Relaxed crystal structures

In8As7P (F-43m), relaxed in r2SCAN+rVV10:
{"group": "F-43m", "cell": {"a": 12.114}, "sites": [["In", "16e", 0.1251, 0.1251, 0.1251], ["In", "16e", 0.6228, 0.6228, 0.6228], ["As", "4a", 0, 0, 0], ["As", "24g", 0.5004, 0.25, 0.25], ["P", "4b", 0.5, 0.5, 0.5]]}

In4AsP3 (P63mc), relaxed in r2SCAN+rVV10:
{"group": "P6_3mc", "cell": {"a": 8.374, "c": 6.88}, "sites": [["In", "2b", "1/3", "2/3", 0.997], ["In", "6c", 0.8363, 0.1637, 0.0086], ["As", "2b", "1/3", "2/3", 0.3794], ["P", "6c", 0.8341, 0.1659, 0.3803]]}

AsP (Pnnm), relaxed in r2SCAN+rVV10:
{"group": "Pnnm", "cell": {"a": 11.023, "b": 4.595, "c": 3.472}, "sites": [["P", "4g", 0.1504, 0.0718, 0], ["As", "4g", 0.1444, 0.7269, 0.5]]}

In6AsP5 (P3m1), relaxed in r2SCAN+rVV10:
{"group": "P3m1", "cell": {"a": 4.176, "c": 20.588}, "sites": [["In", "1b", "1/3", "2/3", 0], ["As", "1b", "1/3", "2/3", 0.1277], ["In", "1c", "2/3", "1/3", 0.1742], ["P", "1c", "2/3", "1/3", 0.2982], ["In", "1b", "1/3", "2/3", 0.3392], ["P", "1b", "1/3", "2/3", 0.4634], ["In", "1c", "2/3", "1/3", 0.5044], ["P", "1c", "2/3", "1/3", 0.6286], ["In", "1b", "1/3", "2/3", 0.6696], ["P", "1b", "1/3", "2/3", 0.7938], ["In", "1c", "2/3", "1/3", 0.8349], ["P", "1c", "2/3", "1/3", 0.9591]]}

In8AsP7 (F-43m), relaxed in r2SCAN+rVV10:
{"group": "F-43m", "cell": {"a": 11.819}, "sites": [["In", "16e", 0.1249, 0.1249, 0.1249], ["In", "16e", 0.6271, 0.6271, 0.6271], ["P", "4a", 0, 0, 0], ["P", "24g", 0.4997, 0.25, 0.25], ["As", "4b", 0.5, 0.5, 0.5]]}

In8AsP7 (Pm), relaxed in r2SCAN+rVV10:
{"group": "Pm", "cell": {"a": 7.223, "b": 4.169, "c": 13.707, "beta": 90}, "sites": [["In", "1a", 0, 0, 0.996], ["In", "1b", 0.5007, 0.5, 0.0012], ["As", "1a", 0.0008, 0, 0.1873], ["P", "1b", 0.5002, 0.5, 0.1883], ["In", "1a", 0.3395, 0, 0.253], ["In", "1b", 0.828, 0.5, 0.2545], ["P", "1a", 0.3347, 0, 0.4394], ["P", "1b", 0.8327, 0.5, 0.4406], ["In", "1a", 0.001, 0, 0.5014], ["In", "1b", 0.4998, 0.5, 0.5025], ["P", "1a", 0.0013, 0, 0.6882], ["P", "1b", 0.4996, 0.5, 0.6886], ["In", "1a", 0.3343, 0, 0.7512], ["In", "1b", 0.8332, 0.5, 0.7494], ["P", "1a", 0.3352, 0, 0.9378], ["P", "1b", 0.8321, 0.5, 0.9358]]}

InP (P42/mnm), relaxed in r2SCAN+rVV10:
{"group": "P4_2/mnm", "cell": {"a": 7.169, "c": 4.178}, "sites": [["In", "4g", 0.3221, 0.6779, 0], ["P", "4f", 0.3181, 0.3181, 0]]}

In7AsP6 (Cmc21), relaxed in r2SCAN+rVV10:
{"group": "Cmc2_1", "cell": {"a": 29.208, "b": 7.224, "c": 6.856}, "sites": [["In", "4a", 0, 0.3249, 0.996], ["As", "4a", 0, 0.3303, 0.3784], ["In", "8b", 0.0738, 0.8357, 0.0072], ["P", "8b", 0.0729, 0.8338, 0.3793], ["In", "8b", 0.1434, 0.3345, 0.0071], ["P", "8b", 0.1441, 0.3338, 0.3802], ["In", "8b", 0.2149, 0.8338, 0.0069], ["P", "8b", 0.2143, 0.8338, 0.3805]]}

In7AsP6 (Cmc21), relaxed in r2SCAN+rVV10:
{"group": "Cmc2_1", "cell": {"a": 4.172, "b": 50.609, "c": 6.855}, "sites": [["In", "4a", 0, 0.0494, 0.001], ["P", "4a", 0, 0.0493, 0.3724], ["In", "4a", 0, 0.191, 0.0001], ["P", "4a", 0, 0.1908, 0.3738], ["In", "4a", 0, 0.3327, 0], ["P", "4a", 0, 0.3325, 0.3738], ["In", "4a", 0, 0.4747, 0.9903], ["As", "4a", 0, 0.476, 0.3718], ["In", "4a", 0, 0.6202, 0.0002], ["P", "4a", 0, 0.62, 0.3739], ["In", "4a", 0, 0.7618, 0.0001], ["P", "4a", 0, 0.7616, 0.3738], ["In", "4a", 0, 0.9035, 0.0004], ["P", "4a", 0, 0.9033, 0.3737]]}

In7AsP6 (I-4m2), relaxed in r2SCAN+rVV10:
{"group": "I-4m2", "cell": {"a": 4.181, "c": 41.402}, "sites": [["As", "2a", 0, 0, 0], ["P", "4e", 0, 0, 0.1439], ["P", "4e", 0, 0, 0.2854], ["P", "4e", 0, 0, 0.4268], ["In", "4f", 0, 0.5, 0.0378], ["In", "4f", 0, 0.5, 0.1793], ["In", "4f", 0, 0.5, 0.8914], ["In", "2d", 0, 0.5, 0.75]]}
